Relaxed surfaces of Ge2TeS3 (I-4)

Miller indices refer to the conventional cell with roughly a = 8.2 Å, c = 18.9 Å. A slab's termination, or an adsorbate's site, needn't be the most stable one. Unless it was free, the lattice is the bulk crystal's, which may come from another functional.

A (001) slab (32 Ge, 48 S and 16 Te atoms), relaxed in r2SCAN with the first 52 atoms held:
96
Lattice="8.3707 0 0 0 16.7414 0 0 0 32.8771" pbc="T T F"
Ge 4.185 0 11.784
Ge 0 4.185 11.784
Ge 4.185 8.371 11.784
Ge 0 12.556 11.784
S 0.078 2.163 12.763
S 8.292 6.208 12.763
S 0.078 10.533 12.763
S 8.292 14.579 12.763
S 3.929 1.894 12.941
S 4.442 6.477 12.941
S 3.929 10.265 12.941
S 4.442 14.848 12.941
Ge 1.95 2.012 13.991
Ge 6.42 6.359 13.991
Ge 1.95 10.382 13.991
Ge 6.42 14.73 13.991
S 1.867 0.113 15.205
Te 6.409 4.099 15.182
Te 1.961 4.272 15.182
S 6.504 8.258 15.205
S 1.867 8.483 15.205
Te 6.409 12.469 15.182
Te 1.961 12.643 15.182
S 6.504 16.629 15.205
Ge 0 0 16.439
Ge 4.185 4.185 16.439
Ge 0 8.371 16.439
Ge 4.185 12.556 16.439
S 8.258 1.867 17.672
Te 4.099 1.961 17.695
Te 4.272 6.409 17.695
S 0.113 6.504 17.672
S 8.258 10.237 17.672
Te 4.099 10.332 17.695
Te 4.272 14.78 17.695
S 0.113 14.875 17.672
Ge 6.359 1.95 18.886
Ge 2.012 6.42 18.886
Ge 6.359 10.321 18.886
Ge 2.012 14.791 18.886
S 6.477 3.929 19.936
S 1.894 4.442 19.936
S 6.477 12.3 19.936
S 1.894 12.812 19.936
S 6.208 0.078 20.114
S 2.163 8.292 20.114
S 6.208 8.449 20.114
S 2.163 16.663 20.114
Ge 4.185 0 21.093
Ge 0 4.185 21.093
Ge 4.185 8.371 21.093
Ge 0 12.556 21.093
Te 0.127 14.612 7.945
Te 7.968 1.956 8.05
Te 0.117 6.837 8.04
Te 0.097 9.568 8.046
Ge 6.538 16.428 8.038
S 4.151 3.472 8.294
S 4.56 10.39 8.325
Ge 2.978 12.02 8.271
S 4.107 5.519 8.452
S 4.049 14.054 8.659
Ge 6.007 2.724 9.465
Ge 2.126 14.72 9.545
Ge 2.166 6.14 9.554
Ge 6.409 10.283 9.559
S 5.969 0.579 10.47
S 6.538 12.323 10.538
S 1.862 4.187 10.615
S 2.322 8.091 10.646
S 2.248 16.63 10.672
S 2.031 12.807 10.83
S 6.344 4.36 10.883
S 6.194 8.476 10.857
S 4.305 2.057 21.931
S 0.023 10.576 22.081
S 8.081 6.048 22.243
S 4.201 6.47 22.217
S 8.163 14.494 22.186
S 4.279 14.789 22.164
S 3.84 10.271 22.261
S 0.563 2.388 22.383
Ge 6.122 6.188 23.325
Ge 6.216 14.639 23.334
Ge 2.696 2.338 23.388
Ge 1.805 10.396 23.355
S 2.458 12.262 24.33
S 5.47 4.268 24.457
S 6.152 12.748 24.53
S 3.414 4.212 24.553
Te 1.926 0.371 24.788
Ge 8.059 1.827 24.839
Te 6.84 8.251 24.842
Ge 4.503 11.23 24.778
Te 1.201 8.316 24.865
Te 6.17 16.723 24.86

A (110) slab (32 Ge, 48 S and 16 Te atoms), relaxed in r2SCAN with the first 40 atoms held:
96
Lattice="11.8379 0 0 0 18.6171 0 0 0 26.0979" pbc="T T F"
S 4.519 1.233 11.33
S 10.438 10.542 11.33
S 1.802 3.498 11.528
S 1.24 8.075 11.489
S 7.721 12.806 11.528
S 7.159 17.384 11.489
S 7.503 3.676 11.563
Te 7.553 8.052 11.601
S 1.585 12.984 11.563
Te 1.634 17.36 11.601
Te 10.327 1.257 11.723
S 10.364 5.633 11.674
Te 4.408 10.565 11.723
S 4.445 14.941 11.674
S 4.48 5.811 11.891
S 10.399 15.119 11.891
Ge 11.795 6.861 12.891
Ge 5.876 16.169 12.891
Ge 2.959 4.654 13.049
Ge 8.878 4.654 13.049
Ge 2.959 13.963 13.049
Ge 8.878 13.963 13.049
Ge 5.962 6.861 13.207
Ge 0.043 16.169 13.207
S 1.439 5.811 14.207
S 7.358 15.119 14.207
Te 7.43 1.257 14.375
S 7.393 5.633 14.424
Te 1.511 10.565 14.375
S 1.474 14.941 14.424
S 10.253 3.676 14.535
Te 10.204 8.052 14.497
S 4.334 12.984 14.535
Te 4.285 17.36 14.497
S 4.117 3.498 14.569
S 4.679 8.075 14.609
S 10.036 12.806 14.569
S 10.598 17.384 14.609
S 1.399 1.233 14.768
S 7.318 10.542 14.768
S 7.093 6.896 7.37
Ge 3.239 5.333 7.492
Ge 11.63 6.386 7.546
S 8.439 16.408 7.866
Te 4.964 7.765 8.056
Te 7.444 10.773 8.446
Te 1.489 1.218 8.496
S 9.182 4.221 8.547
S 10.276 13.03 8.475
Te 10.527 15.457 8.492
S 10.616 8.155 8.613
S 3.537 13.359 8.565
S 2.139 14.733 8.573
S 5.162 17.289 8.602
S 4.39 3.705 8.665
S 7.415 1.31 8.864
S 1.539 5.914 8.882
S 1.458 10.484 8.865
Ge 7.186 5.375 9.124
Ge 6.769 15.715 9.351
Ge 5.943 0.117 10.03
Ge 3.131 2.478 10.033
Ge 5.946 9.347 10.02
Ge 11.674 18.372 9.997
Ge 8.804 2.601 10.086
Ge 11.824 9.285 10.076
Ge 2.792 11.789 10.127
Ge 9.137 11.879 10.057
Ge 9.046 2.48 15.971
Ge 2.701 2.57 16.041
Ge 3.034 11.91 16.012
Ge 0.014 18.594 16.022
Ge 5.892 0.039 16.078
Ge 0.164 9.064 16.101
Ge 5.895 9.426 16.068
Ge 8.707 11.786 16.065
Ge 5.069 6.406 16.747
Ge 4.652 14.684 16.974
S 10.38 1.176 17.233
S 4.423 10.618 17.234
S 10.299 15.223 17.216
S 7.448 13.014 17.433
S 8.301 4.051 17.533
S 9.699 5.425 17.525
S 6.676 7.98 17.496
S 1.222 17.464 17.485
S 1.561 3.722 17.623
Te 1.311 6.149 17.606
Te 10.349 10.526 17.602
S 2.656 13.53 17.551
Te 4.394 1.464 17.651
Te 6.874 17.073 18.042
S 3.399 7.099 18.232
Ge 8.599 14.642 18.606
Ge 0.208 15.695 18.552
S 4.745 16.205 18.728

A (001) slab (16 Ge, 24 S and 8 Te atoms), relaxed in r2SCAN with the first 24 atoms held:
48
Lattice="8.3707 0 0 0 8.3707 0 0 0 31.686" pbc="T T F"
Ge 6.359 1.95 11.543
Ge 2.012 6.42 11.543
Te 4.099 1.961 12.734
Te 4.272 6.409 12.734
S 8.258 1.867 12.758
S 0.113 6.504 12.758
Ge 0 0 13.991
Ge 4.185 4.185 13.991
S 1.867 0.113 15.224
Te 6.409 4.099 15.247
Te 1.961 4.272 15.247
S 6.504 8.258 15.224
Ge 1.95 2.012 16.439
Ge 6.42 6.359 16.439
S 3.929 1.894 17.489
S 4.442 6.477 17.489
S 0.078 2.163 17.667
S 8.292 6.208 17.667
Ge 4.185 0 18.645
Ge 0 4.185 18.645
S 6.348 4.107 19.623
S 2.023 4.264 19.623
S 6.079 0.256 19.801
S 2.291 8.114 19.801
Ge 2.527 3.349 7.757
Ge 5.843 5.022 7.757
S 4.189 1.838 8.016
S 4.182 6.533 8.016
S 0.54 2.329 8.343
S 7.831 6.042 8.343
Ge 4.185 0 9.268
Ge 0 4.185 9.403
S 6.203 0.081 10.31
S 2.167 8.29 10.31
S 6.473 3.962 10.553
S 1.898 4.409 10.553
Ge 6.178 2.229 20.837
Ge 2.192 6.142 20.837
S 4.326 2.319 22.058
S 4.045 6.052 22.058
Te 8.27 2.216 22.27
Te 0.101 6.154 22.27
Ge 4.185 4.185 23.288
Ge 0 0 23.592
S 2.456 3.433 24.676
S 5.914 4.937 24.676
Te 2.243 1.015 24.901
Te 6.127 7.356 24.901

A (103) slab (24 Ge, 36 S and 12 Te atoms), relaxed in r2SCAN with the first 36 atoms held:
72
Lattice="8.3707 0 0 -4.1853 15.6302 0 0 0 30.3408" pbc="T T F"
Te -1.961 8.088 11.472
Ge 1.95 5.702 11.758
S 0.113 11.503 12.04
Te 4.272 11.441 12.115
Ge 4.185 8.906 12.43
S -2.163 14.52 12.844
S 2.163 14.394 12.937
Ge 2.012 12.159 13.065
S 4.442 1.939 13.24
S -0.078 1.617 13.258
Ge 4.185 15.04 13.676
S 1.867 4.9 13.865
S 6.504 4.719 13.999
Ge 6.42 2.47 14.154
S -0.113 7.778 14.802
Te 4.099 7.868 14.764
Ge 0 5.544 14.923
S 1.894 11.195 15.087
S -1.894 10.783 15.393
Ge -2.012 8.568 15.727
S 4.264 13.998 15.667
S -0.256 13.888 15.97
Ge 0 11.678 16.169
Te 1.961 1.503 16.354
Te 6.409 1.363 16.457
Ge -2.235 14.608 16.743
S 0.113 4.779 17.025
Te 4.272 4.716 17.1
Ge 4.185 2.182 17.415
S 6.208 7.796 17.829
S 2.163 7.67 17.922
Ge 2.012 5.435 18.051
S 4.107 10.523 18.243
S 0.256 10.845 18.226
Ge 4.185 8.316 18.661
S -2.319 13.806 18.85
Te 0.18 2.162 7.514
S 6.424 5.536 8.122
S -0.068 8.642 8.098
Ge 0.315 6.275 8.164
Ge 6.699 0.275 8.306
S 1.921 12.184 8.789
Ge 7.245 3.706 8.97
S -1.8 11.627 9.2
Ge -1.376 9.539 9.518
Te 4.082 14.232 9.596
Ge 0.236 12.515 10.003
S -0.151 14.72 9.962
S 6.095 2.213 10.16
S 2.248 1.987 10.462
S 0.092 5.323 10.465
Ge -2.173 15.34 10.717
S 3.952 5.013 10.982
Ge 4.133 2.801 11.235
Te 2.047 8.203 11.214
S 2.365 13.642 18.387
Ge 2.216 11.517 19.03
Ge 4.019 14.273 19.716
S -0.016 0.89 19.759
Te 4.187 1.103 19.813
S 6.602 4.034 19.761
S 1.959 4.481 20.061
Ge 6.51 1.908 20.53
S 4.573 7.463 20.709
Ge -0.079 4.701 20.978
Ge -1.74 8.245 21.053
Te -1.158 10.556 21.445
S -0.137 6.866 21.638
Te 1.946 11.665 21.59
S 4.007 13.139 21.611
S 6.683 2.316 22.745
S 0.151 3.226 22.688

A (112) slab (24 Ge, 36 S and 12 Te atoms), relaxed in r2SCAN with the first 28 atoms held:
72
Lattice="11.031 0 0 0 11.8379 0 0 0 29.1981" pbc="T T F"
S 0.29 7.159 12.018
S 5.544 10.253 11.954
Te 0.25 1.634 12.125
S 5.675 4.117 12.079
Te 7.671 7.43 13.117
S 7.48 1.399 13.462
S 2.252 4.445 13.485
S 1.985 10.399 13.572
Ge 5.813 9.036 13.82
Ge 5.766 2.802 13.893
Ge 0.562 5.876 13.853
Ge 0.393 0.043 14.119
S 3.962 1.585 14.441
S 4.131 7.721 14.507
Te 9.726 4.285 14.569
S 9.647 10.598 14.651
Ge 7.855 0 15.17
Ge 2.34 2.959 15.17
Ge 7.855 5.919 15.17
Ge 2.34 8.878 15.17
S 0.742 7.358 15.526
S 6.149 10.438 15.555
S 0.776 1.474 15.805
Te 5.918 4.408 15.874
S 2.368 4.334 16.949
S 8.145 1.24 17.012
Te 8.105 7.553 17.119
S 2.499 10.036 17.073
Te 3.877 7.793 7.257
Te 10.761 1.877 7.939
Ge 3.426 0.414 8.517
Ge 8.771 3.698 8.471
S 4.868 9.675 8.454
S 5.117 4.526 8.617
S 10.544 7.488 8.684
Ge 3.592 6.047 9.216
S 1.741 4.814 9.33
S 7.342 2.001 9.36
Te 1.722 10.428 9.514
S 7.148 7.353 9.665
Ge 8.943 8.595 9.691
Ge 10.947 0.303 9.925
Te 8.539 11.005 10.119
Ge 5.496 2.921 10.184
Ge 11.002 5.869 10.232
Ge 5.412 8.648 10.4
S 3.949 1.353 10.531
S 9.446 4.428 10.643
S 3.885 7.208 11.086
S 4.325 7.213 18.137
S 10.162 10.364 18.415
S 9.584 4.388 18.529
Te 4.923 2.014 18.593
Ge 2.529 8.391 18.577
Ge 2.603 3.169 18.868
S 0.709 7.215 18.884
Ge 8.471 11.813 18.878
Ge 8.242 6.021 19.186
Ge 4.29 11.543 19.328
S 0.939 1.838 19.396
Te 6.482 10.248 19.512
Ge 10.459 8.718 19.92
S 6.428 4.975 20.091
Ge 4.49 6.077 20.06
Ge 10.233 3.099 20.322
S 2.802 4.702 20.507
S 8.718 1.362 20.561
S 8.808 7.525 20.801
Te 2.919 9.464 21.069
S 0.571 9.469 21.717
S 4.332 7.539 21.765
S 10.442 4.06 22.127

A (211) slab (24 Ge, 36 S and 12 Te atoms), relaxed in r2SCAN with the first 32 atoms held:
72
Lattice="11.031 0 0 1.5031 16.1109 0 0 0 26.9065" pbc="T T F"
Ge 7.293 1.241 11.337
S 9.561 4.802 11.286
Te 12.284 13.697 11.697
S 6.063 5.584 11.766
Ge 10.195 10.378 11.811
S 2.694 6.66 11.977
Ge 6.768 11.624 12.133
S 8.616 15.251 12.101
S 10.166 8.219 12.436
Ge 7.855 4.645 12.729
S 5.227 16.065 12.813
Te 6.616 9.191 12.899
Te 0.184 1.354 13.053
S 7.565 2.476 13.205
Ge 4.286 5.607 13.155
Te 2.808 10.45 13.265
Ge 7.019 15.024 13.646
S 10.282 11.4 13.812
S 3.903 3.513 13.866
S 6.859 12.828 14.024
Ge 2.042 0.11 14.289
S 0.717 4.741 14.47
Ge 4.679 9.291 14.564
S 8.23 5.72 14.658
Ge 11.972 10.532 15.007
S 3.209 14.093 14.956
Te 4.429 6.877 15.367
S 10.743 14.875 15.436
Ge 2.34 3.558 15.481
S 7.373 15.951 15.647
Ge 9.944 4.804 15.803
S 11.792 8.431 15.771
S 7.33 11.752 7.196
S 1.909 12.914 7.72
S 3.526 3.493 7.776
Te 8.517 7.839 8.548
S 3.971 5.298 8.642
Ge 6.773 11.013 9
S 0.63 6.532 9.212
Te 3.737 16.04 9.176
S 6.537 8.811 9.458
Te 9.201 1.108 9.57
Ge 3.487 2.167 9.621
Ge 1.229 12.405 9.562
S 5.786 2.077 9.85
Ge 2.322 5.415 10.176
S 11.72 10.328 10.154
S 5.421 12.16 10.449
Ge 9.908 6.93 10.583
Ge 0.176 0.009 10.82
S 8.625 11.643 10.837
S 2.066 3.332 10.903
S 2.266 1.419 16.145
S 8.159 8.96 16.311
Ge 1.551 14.052 16.552
Te 4.791 10.777 16.738
Ge 8.953 14.603 16.672
Te 9.94 2.34 16.834
S 1.329 11.788 16.823
S 8.863 12.291 16.864
Ge 10.104 8.359 17.243
Te 5.858 3.653 17.443
S 2.605 4.326 17.534
Ge 7.221 10.631 17.461
Ge 7.635 1.949 17.703
S 10.036 6.102 17.65
Ge 3.647 2.33 18.239
S 1.875 15.019 18.363
Te 8.864 15.865 18.966
S 10.643 9.445 19.053
Ge 9.635 11.577 19.265
S 7.418 10.805 19.604
